Relaxed point defects in Sb2AsS2 (C2/m)

Each is one defect in a periodic cell, named by the atoms that it adds and removes. Nearby atoms may have rearranged, and its site needn't be the most stable one. Unless it was free, the lattice is the bulk crystal's, which may come from another functional.

One interstitial K atom (As10KS20Sb20, charge +1), relaxed in r2SCAN+rVV10:
51
Lattice="10.8852 0 -0.1349 5.4426 -9.8759 -0.0675 -5.3481 0 -11.3475" pbc="T T T"
S 4.18 -6.213 -10.773
S 4.182 -1.689 -10.845
S 9.476 -7.901 -10.67
S 4.04 -9.874 -10.589
Sb 1.793 -5.929 -10.477
S -1.439 -3.964 -10.403
Sb 7.006 -3.935 -10.413
Sb 1.789 -1.864 -10.443
Sb 7.051 -7.931 -10.295
Sb 1.612 -9.784 -10.211
S 3.032 -3.882 -9.236
S 7.084 -6.045 -8.455
S 7.081 -1.839 -8.472
S 1.831 -7.846 -8.426
S 1.834 -0.048 -8.436
K 0.712 -3.977 -7.796
Sb 4.185 -7.909 -7.6
Sb 9.375 -6.118 -7.626
Sb 4.209 -0.023 -7.595
Sb -1.52 -1.832 -7.509
Sb 4.72 -3.971 -7.347
As 9.222 -3.971 -5.91
As 9.276 -8.004 -5.78
As 3.83 -9.82 -5.721
As 3.943 -5.988 -5.73
As 3.945 -1.952 -5.746
As 12.312 -9.846 -5.565
As 6.875 -7.957 -5.491
As 1.51 -5.947 -5.509
As 1.536 -1.984 -5.516
As 6.89 -3.992 -5.412
Sb 12.12 -7.855 -3.769
Sb 1.272 -3.959 -3.708
Sb 6.649 -1.949 -3.664
Sb 1.183 -0.082 -3.654
Sb 6.684 -5.998 -3.616
S 9.109 -1.983 -3.176
S 3.652 -7.696 -3.088
S 9.138 -5.92 -3.146
S 3.664 -3.953 -2.999
S 3.564 -0.173 -3.015
Sb 9.432 -3.915 -1.48
Sb 14.907 -9.747 -1.342
Sb 9.463 -7.975 -1.251
Sb 3.94 -5.88 -1.157
Sb 3.928 -1.977 -1.154
S 12.447 -9.833 -1.11
S 7.013 -7.877 -1.011
S 7.026 -3.967 -1.043
S 12.403 -5.869 -0.943
S 1.508 -2.024 -0.801

One interstitial K atom (As10KS20Sb20, charge -1), loosely relaxed in r2SCAN+rVV10:
51
Lattice="10.8852 0 -0.1349 5.4426 -9.8759 -0.0675 -5.3481 0 -11.3475" pbc="T T T"
Sb 1.002 -5.873 -11.306
S 9.394 -7.793 -10.777
S 3.876 -5.924 -10.676
S -1.523 -4.093 -10.653
Sb 6.921 -4.005 -10.553
S 4.057 -1.944 -10.626
Sb 6.963 -7.813 -10.499
S -1.372 -0.052 -10.532
Sb 1.68 -1.754 -10.139
Sb -3.755 -0.155 -10.056
S 7.08 -5.913 -8.553
S 7.359 -9.698 -8.537
S 7.3 -2.129 -8.541
K 1.694 -5.911 -8.372
S 1.952 -3.218 -8.16
S 1.967 -8.597 -8.146
Sb 9.401 -5.922 -7.77
Sb -1.216 -2.007 -7.591
Sb 4.291 -0.005 -7.588
Sb 4.357 -8.063 -7.517
Sb 4.303 -3.779 -7.53
As 9.374 -7.87 -5.923
As 9.355 -3.978 -5.931
As 3.947 -5.919 -5.827
As 3.995 -1.871 -5.659
As 6.975 -7.942 -5.568
As 6.958 -3.952 -5.568
As -1.426 -0.13 -5.632
As 7.006 -0.063 -5.581
As 1.561 -1.947 -5.47
As 1.553 -5.949 -5.349
Sb 12.225 -8.001 -3.767
Sb 6.748 -5.949 -3.768
Sb 6.734 -1.979 -3.746
Sb 1.298 -0.016 -3.654
Sb 1.328 -3.902 -3.62
S 3.767 -8.024 -3.169
S 9.145 -9.859 -3.065
S 9.195 -5.935 -3.094
S 3.758 -3.879 -3.12
S 9.151 -2.014 -3.073
Sb 3.819 -5.937 -1.275
S 6.976 -3.913 -1.25
Sb 9.425 -0.053 -1.334
S 6.968 -7.901 -1.168
Sb 9.471 -4.076 -1.152
Sb 3.976 -1.926 -1.25
S 12.439 -9.815 -1.095
Sb 9.456 -7.739 -1.131
S 12.038 -5.911 -1.06
S 1.548 -2.017 -0.961

One interstitial K atom (As10KS20Sb20, atomic moments summing to 0.6 μB), relaxed in r2SCAN+rVV10:
51
Lattice="10.8852 0 -0.1349 5.4426 -9.8759 -0.0675 -5.3481 0 -11.3475" pbc="T T T"
Sb 1.261 -1.868 -11.08
S 4.012 -1.87 -10.959
S 9.41 -7.96 -10.7
S -1.512 -0.041 -10.572
S 3.86 -5.733 -10.468
Sb 6.88 -3.973 -10.533
S -1.568 -3.918 -10.523
Sb -3.956 -0.057 -10.346
Sb 1.45 -6.022 -10.162
Sb 7.035 -7.97 -10.123
S 7.036 -5.95 -8.555
S 7.187 -1.912 -8.591
S 1.809 -7.946 -8.461
K 2.943 -2.572 -8.451
S 0.983 -4.477 -8.352
S 7.384 -9.651 -8.286
Sb 9.566 -5.921 -7.959
Sb -1.277 -1.873 -7.881
Sb 4.224 -7.837 -7.783
Sb 9.835 -9.686 -7.538
Sb 5.195 -4.009 -6.994
As 9.479 -3.896 -6.217
As 4.037 -9.852 -6.003
As 9.519 -7.693 -5.812
As 12.529 -9.822 -5.726
As 4.127 -6.096 -5.703
As 7.1 -7.902 -5.575
As 1.692 -5.857 -5.633
As 4.186 -1.814 -5.571
As 1.758 -1.98 -5.495
As 7.226 -3.98 -5.32
Sb 12.182 -7.81 -3.969
Sb 6.834 -9.864 -3.761
Sb 1.389 -3.971 -3.738
Sb 6.805 -1.82 -3.73
Sb 6.762 -6.104 -3.622
S 9.26 -1.989 -3.207
S 9.239 -9.841 -3.053
S 3.716 -7.826 -3.062
S 9.174 -5.937 -3.086
S 3.752 -3.979 -3.017
Sb 9.518 -0.016 -1.402
S 12.434 -9.866 -1.339
Sb 9.372 -7.848 -1.253
S 6.961 -7.968 -1.174
Sb 9.434 -3.882 -1.239
S 6.945 -3.848 -1.179
Sb 3.899 -5.982 -1.137
Sb 3.887 -1.981 -1.141
S 12.352 -5.909 -1.02
S 1.37 -1.963 -0.914
